Relaxed point defects in Ti2SiOs3 (I4/mmm)

Each is one defect in a periodic cell, named by the atoms that it adds and removes. Nearby atoms may have rearranged, and its site needn't be the most stable one. Unless it was free, the lattice is the bulk crystal's, which may come from another functional.

One interstitial H atom (HOs24Si8Ti16), relaxed in r2SCAN with the lattice free:
49
Lattice="-8.5658 0.0004 0 -8.5654 -8.5743 0 -27.8386 -6.4296 9.1192" pbc="T T T"
Os -19.279 -8.566 1.543
Os -14.996 -8.566 1.541
Os -14.996 -4.278 1.536
Os -12.853 -2.137 1.543
Os -17.14 -6.42 1.554
Os -12.852 -6.42 1.552
Os -8.575 -2.137 1.554
Os -10.712 -4.279 1.687
Si -21.423 -8.568 3.028
Si -17.135 -8.565 3.035
Si -12.876 -4.275 3.047
Ti -23.56 -10.706 3.067
Ti -19.281 -10.69 3.095
Ti -19.276 -6.441 3.096
Ti -14.999 -6.424 3.068
Si -17.117 -4.279 3.054
Os -21.424 -10.707 4.534
Os -23.566 -8.564 4.548
Os -15 -4.28 4.55
Os -25.7 -10.707 4.562
Os -19.276 -8.564 4.561
Os -21.424 -6.424 4.551
Os -17.134 -6.424 4.564
Os -19.276 -4.28 4.578
Ti -25.701 -8.563 6.043
Ti -29.989 -8.546 6.016
Ti -25.705 -4.28 6.045
Ti -21.419 -4.297 6.017
Si -32.149 -10.708 6.058
Si -27.824 -10.712 6.065
Si -27.843 -6.418 6.084
Si -23.565 -6.422 6.077
Os -29.988 -10.709 7.425
Os -32.125 -12.85 7.558
Os -36.413 -12.85 7.569
Os -34.269 -10.709 7.576
Os -32.126 -8.566 7.558
Os -27.848 -8.568 7.56
Os -29.986 -6.421 7.569
Os -25.704 -6.422 7.571
Ti -40.696 -14.996 9.114
Ti -36.408 -14.996 9.117
Ti -38.553 -12.872 9.116
Ti -34.268 -12.855 9.116
H -38.552 -10.708 9.116
Ti -36.399 -10.709 9.117
Ti -32.139 -10.708 9.114
Ti -34.271 -8.562 9.115
Ti -29.986 -8.545 9.115
